Relaxed structures: Pm-3m TbHg(110) on Pm-3n Mo3Si(100)

6 cells of TbHg(110) on 5 of Mo3Si(100), with [001] along [012]; the film is strained by +4.5% and −1.5% in the plane and −0.4% along its normal. The learned potential PET-MAD placed the film on the substrate, for up to three pairs of terminations. DFT then relaxed up to 6 Å on each side of the interface, with the rest of the substrate held and the rest of the film rigid, and the same atoms of each slab alone.

The interface (30 Hg, 75 Mo, 25 Si and 30 Tb atoms), relaxed in r2SCAN+rVV10:
160
Lattice="4.8845 9.7689 0 -9.7689 4.8845 0 0 0 38.4" pbc="T T F"
Mo -0.001 2.435 7.385
Mo -4.885 7.32 7.385
Mo -0.001 7.32 7.385
Mo -4.885 12.204 7.385
Mo -0.001 12.204 7.385
Si 0.001 0 8.397
Si -4.884 4.885 8.397
Si 0.001 4.885 8.397
Si -4.884 9.769 8.397
Si 0.001 9.769 8.397
Mo -2.439 1.223 8.564
Mo -2.44 3.66 8.561
Mo -7.324 6.107 8.564
Mo -2.439 6.107 8.564
Mo 2.445 6.107 8.564
Mo -7.325 8.544 8.561
Mo -2.44 8.544 8.561
Mo 2.444 8.544 8.561
Mo -2.439 10.991 8.564
Mo -2.44 13.429 8.561
Mo -4.882 2.442 9.702
Mo 0.002 2.442 9.702
Mo -4.882 7.326 9.702
Mo 0.002 7.326 9.702
Mo -4.882 12.211 9.702
Si -2.441 2.445 10.938
Mo -8.553 4.885 10.935
Mo -6.101 4.884 10.934
Mo -3.669 4.885 10.935
Mo -1.217 4.884 10.934
Mo 1.216 4.885 10.935
Si -7.325 7.33 10.938
Si -2.441 7.33 10.938
Si 2.444 7.33 10.938
Mo -6.101 9.768 10.934
Mo -3.669 9.769 10.935
Mo -1.217 9.768 10.934
Mo 1.216 9.769 10.935
Mo 3.668 9.768 10.934
Si -2.441 12.214 10.938
Mo -4.883 2.44 12.171
Mo 0.001 2.44 12.171
Mo -4.883 7.325 12.171
Mo 0.002 7.325 12.171
Mo -4.883 12.209 12.171
Si 0 0 13.368
Mo -2.442 1.221 13.368
Mo -7.327 3.663 13.368
Mo -2.442 3.663 13.368
Si -4.884 4.884 13.368
Si 0 4.884 13.368
Mo -7.327 6.106 13.368
Mo -2.442 6.106 13.368
Mo 2.442 6.106 13.368
Mo -7.327 8.548 13.368
Mo -2.442 8.548 13.368
Mo 2.442 8.548 13.368
Si -4.884 9.769 13.368
Si 0 9.769 13.368
Mo -2.442 10.99 13.368
Mo -4.879 2.45 14.657
Mo 0.008 2.444 14.668
Mo -4.884 7.326 14.66
Mo -0.006 7.326 14.669
Mo -4.888 12.204 14.655
Mo -8.548 4.904 15.74
Mo -1.237 4.894 15.749
Mo 1.238 4.874 15.748
Mo -1.218 9.751 15.74
Mo 1.218 9.768 15.742
Mo 3.668 9.772 15.738
Si -2.441 12.214 15.735
Si -2.436 2.468 15.761
Mo -6.106 4.905 15.772
Mo -3.667 4.899 15.796
Si -7.336 7.333 15.817
Si -2.43 7.322 15.812
Si 2.435 7.301 15.758
Mo -3.661 9.749 15.769
Mo -6.099 9.755 15.796
Mo -0.02 2.445 17.228
Mo -4.897 2.463 17.188
Mo -4.883 7.33 17.166
Mo 0.021 7.322 17.236
Mo -4.868 12.189 17.181
Si -0.001 4.881 17.986
Mo 2.529 8.577 18.029
Mo -2.37 10.981 18.021
Mo 2.362 10.952 18.035
Mo -2.51 13.444 18.032
Si -0.002 0.026 18.085
Mo -2.426 3.636 18.142
Mo 2.423 6.13 18.133
Mo -2.444 8.602 18.146
Si 0.004 9.741 18.098
Si -4.893 4.902 18.179
Mo -7.324 6.054 18.157
Mo -2.412 6.08 18.18
Mo -7.349 8.577 18.189
Si -4.869 9.761 18.189
Tb -4.843 7.333 20.178
Hg 0.273 11.341 20.381
Hg -4.991 13.111 20.369
Tb -1.217 1.537 20.569
Tb 1.358 8.261 20.613
Tb -6.466 4.087 20.731
Tb 0.059 4.911 20.715
Hg -6.48 10.119 20.745
Tb -3.189 10.558 20.739
Hg -3.17 4.583 20.762
Hg -7.936 7.05 20.787
Hg -1.709 7.634 20.76
Tb -3.971 2.823 23.144
Tb -5.642 11.868 23.138
Hg -0.795 3.26 23.25
Tb -8.874 5.311 23.227
Hg -5.606 5.802 23.178
Hg -3.993 8.863 23.2
Tb -0.742 9.383 23.219
Hg 2.522 9.794 23.199
Tb -2.395 6.123 23.288
Hg 0.966 6.516 23.266
Tb -7.205 8.568 23.29
Hg -2.373 12.228 23.324
Tb -1.557 1.645 25.792
Tb -6.442 4.087 25.792
Hg -3.186 4.494 25.792
Tb 0.071 4.901 25.792
Hg -8.07 6.936 25.792
Tb -4.814 7.343 25.792
Hg -1.557 7.75 25.792
Tb 1.699 8.157 25.792
Hg -6.442 10.192 25.792
Tb -3.186 10.599 25.792
Hg 0.071 11.006 25.792
Hg -4.814 13.449 25.792
Tb -4 2.867 28.396
Hg -0.743 3.275 28.39
Tb -8.884 5.309 28.396
Hg -5.627 5.718 28.39
Tb -2.372 6.123 28.396
Hg 0.885 6.532 28.39
Tb -7.256 8.566 28.396
Hg -3.999 8.974 28.39
Tb -0.744 9.38 28.396
Hg 2.514 9.788 28.39
Tb -5.628 11.822 28.396
Hg -2.371 12.23 28.39
Tb -1.558 1.64 30.927
Tb -6.442 4.082 30.927
Tb 0.071 4.896 30.927
Tb -4.814 7.338 30.927
Tb 1.699 8.152 30.927
Tb -3.186 10.595 30.927
Hg -3.185 4.495 31.015
Hg -8.069 6.937 31.015
Hg -1.557 7.751 31.015
Hg -6.441 10.193 31.015
Hg 0.071 11.007 31.015
Hg -4.813 13.45 31.015

The strained slab of Pm-3m TbHg(110) alone (30 Hg and 30 Tb atoms), relaxed in r2SCAN+rVV10:
60
Lattice="4.8845 9.7689 0 -9.7689 4.8845 0 0 0 24" pbc="T T F"
Tb -1.531 1.643 6.926
Tb -6.418 4.086 6.926
Hg -3.16 4.492 6.91
Tb 0.096 4.9 6.926
Hg -8.045 6.934 6.911
Tb -4.788 7.342 6.927
Hg -1.532 7.749 6.91
Tb 1.723 8.157 6.925
Hg -6.417 10.19 6.909
Tb -3.159 10.598 6.925
Hg 0.095 11.004 6.91
Hg -4.788 13.447 6.91
Hg -0.718 3.272 9.416
Hg -5.604 5.714 9.416
Hg 0.91 6.529 9.415
Hg -3.975 8.972 9.415
Hg 2.537 9.784 9.415
Hg -2.347 12.225 9.415
Tb -3.975 2.864 9.456
Tb -8.86 5.305 9.459
Tb -2.348 6.12 9.457
Tb -7.232 8.562 9.457
Tb -0.72 9.376 9.459
Tb -5.604 11.819 9.455
Tb -1.533 1.643 12.002
Tb -6.418 4.085 12.002
Hg -3.162 4.492 12.002
Tb 0.095 4.899 12.002
Hg -8.046 6.935 12.002
Tb -4.79 7.342 12.002
Hg -1.533 7.749 12.002
Tb 1.723 8.156 12.002
Hg -6.418 10.191 12.002
Tb -3.162 10.598 12.002
Hg 0.095 11.005 12.002
Hg -4.79 13.447 12.002
Tb -3.976 2.866 14.606
Hg -0.719 3.274 14.6
Tb -8.86 5.308 14.606
Hg -5.603 5.716 14.6
Tb -2.348 6.122 14.606
Hg 0.909 6.53 14.6
Tb -7.232 8.564 14.606
Hg -3.975 8.973 14.6
Tb -0.72 9.378 14.606
Hg 2.538 9.786 14.6
Tb -5.604 11.821 14.606
Hg -2.347 12.229 14.6
Tb -1.534 1.638 17.136
Tb -6.418 4.08 17.136
Tb 0.094 4.895 17.136
Tb -4.79 7.337 17.136
Tb 1.723 8.151 17.136
Tb -3.162 10.593 17.136
Hg -3.161 4.493 17.225
Hg -8.045 6.936 17.225
Hg -1.533 7.75 17.225
Hg -6.417 10.192 17.225
Hg 0.095 11.006 17.225
Hg -4.789 13.448 17.225

The interface (30 Hg, 75 Mo, 25 Si and 30 Tb atoms), relaxed in r2SCAN+rVV10:
160
Lattice="4.8845 9.7689 0 -9.7689 4.8845 0 0 0 38.4" pbc="T T F"
Si -2.443 2.441 7.652
Si -7.328 7.326 7.652
Si -2.443 7.326 7.652
Si 2.441 7.326 7.652
Si -2.443 12.21 7.652
Mo -8.501 4.878 7.768
Mo -6.15 4.885 7.771
Mo -3.616 4.878 7.768
Mo -1.266 4.885 7.771
Mo 1.268 4.878 7.768
Mo -6.15 9.769 7.771
Mo -3.616 9.763 7.768
Mo -1.266 9.769 7.771
Mo 1.268 9.763 7.768
Mo 3.619 9.769 7.771
Mo -4.884 2.441 8.588
Mo 0 2.441 8.588
Mo -4.884 7.326 8.588
Mo 0 7.326 8.588
Mo -4.884 12.21 8.588
Si 0.002 0.002 10.016
Mo -2.441 1.226 10.027
Mo -2.441 3.661 10.026
Si -4.883 4.886 10.016
Si 0.002 4.886 10.016
Mo -7.326 6.11 10.027
Mo -2.441 6.11 10.027
Mo 2.443 6.11 10.027
Mo -7.325 8.545 10.026
Mo -2.441 8.545 10.026
Mo 2.443 8.545 10.026
Si -4.883 9.771 10.016
Si 0.002 9.771 10.016
Mo -2.441 10.995 10.027
Mo -2.441 13.43 10.026
Mo -4.884 2.442 11.156
Mo 0 2.442 11.156
Mo -4.884 7.326 11.156
Mo 0 7.326 11.156
Mo -4.884 12.211 11.156
Si -2.442 2.442 12.406
Mo -8.548 4.884 12.406
Mo -6.106 4.884 12.406
Mo -3.663 4.884 12.406
Mo -1.221 4.884 12.406
Mo 1.221 4.884 12.406
Si -7.327 7.327 12.406
Si -2.442 7.327 12.406
Si 2.442 7.327 12.406
Mo -6.106 9.769 12.406
Mo -3.663 9.769 12.406
Mo -1.221 9.769 12.406
Mo 1.221 9.769 12.406
Mo 3.663 9.769 12.406
Si -2.442 12.211 12.406
Mo -4.881 2.443 13.601
Mo 0.004 2.452 13.606
Mo -4.881 7.33 13.596
Mo -0.006 7.327 13.617
Mo -4.889 12.211 13.593
Mo -2.448 1.232 14.836
Mo -7.31 3.663 14.837
Si -9.741 4.899 14.834
Si -4.869 4.885 14.849
Mo -7.33 6.117 14.837
Mo -2.438 8.545 14.84
Mo 2.431 8.544 14.821
Si -4.905 9.772 14.832
Mo -2.442 11.001 14.818
Mo -2.429 3.648 14.867
Si 0.006 4.899 14.867
Mo -2.451 6.105 14.853
Mo 2.42 6.124 14.88
Mo -7.324 8.556 14.859
Si -0.005 9.761 14.863
Mo -4.854 2.432 16.029
Mo -0.01 2.45 16.045
Mo -4.881 7.331 16.019
Mo -4.908 12.226 16.006
Mo -0.017 7.333 16.085
Mo 3.634 9.752 17.121
Mo -6.095 4.838 17.245
Mo -3.659 9.844 17.185
Mo 1.221 9.784 17.244
Mo -8.544 4.868 17.332
Mo -3.641 4.876 17.301
Mo -1.226 4.92 17.256
Mo 1.221 4.853 17.348
Si -7.291 7.281 17.286
Si -2.473 7.394 17.314
Mo -6.118 9.816 17.302
Mo -1.256 9.816 17.285
Si -2.445 12.23 17.274
Si 2.385 7.363 17.419
Si -2.368 2.432 17.518
Mo -4.876 7.346 18.324
Mo -4.917 12.228 18.34
Mo 0.113 2.307 18.399
Mo -4.856 2.467 18.362
Mo -0.11 7.319 18.466
Hg -2.5 6.305 19.912
Hg -7.176 8.383 19.878
Tb 2.865 10.106 20.011
Hg -0.249 9.753 20.075
Tb 1.94 6.448 20.189
Tb -3.857 9.21 20.203
Tb -2.232 12.335 20.16
Hg -8.646 5.284 20.323
Tb -5.471 5.601 20.346
Tb -0.652 3.966 20.358
Hg -3.587 3.089 20.678
Hg -5.127 12.04 20.984
Tb -1.073 7.814 22.33
Tb -7.803 7.209 22.684
Hg -1.301 1.874 22.84
Hg 2.092 8.404 22.834
Hg -2.809 10.717 22.897
Tb 0.345 11.135 22.897
Hg -6.116 4.186 22.976
Tb -2.862 4.806 23.033
Hg 0.431 5.162 22.963
Hg -4.468 7.577 22.956
Tb -6.146 10.33 23.098
Tb -4.435 13.801 23.094
Hg -3.681 3.087 25.49
Tb -0.425 3.493 25.49
Hg -8.566 5.529 25.49
Tb -5.309 5.936 25.49
Hg -2.053 6.343 25.49
Tb 1.203 6.75 25.49
Hg -6.938 8.785 25.49
Tb -3.681 9.192 25.49
Hg -0.425 9.599 25.49
Tb 2.831 10.006 25.49
Hg -5.309 12.041 25.49
Tb -2.053 12.448 25.49
Hg -1.239 1.868 28.087
Hg -6.123 4.31 28.087
Tb -2.868 4.716 28.094
Hg 0.39 5.124 28.087
Tb -7.752 7.158 28.094
Hg -4.495 7.566 28.087
Tb -1.239 7.972 28.094
Hg 2.018 8.381 28.087
Tb -6.124 10.415 28.094
Hg -2.867 10.823 28.087
Tb 0.389 11.229 28.094
Tb -4.496 13.671 28.094
Tb -0.425 3.489 30.624
Tb -5.31 5.931 30.624
Tb 1.203 6.745 30.624
Tb -3.682 9.187 30.624
Tb 2.831 10.001 30.624
Tb -2.054 12.443 30.624
Hg -3.681 3.087 30.713
Hg -8.565 5.53 30.713
Hg -2.053 6.344 30.713
Hg -6.937 8.786 30.713
Hg -0.424 9.6 30.713
Hg -5.309 12.042 30.713
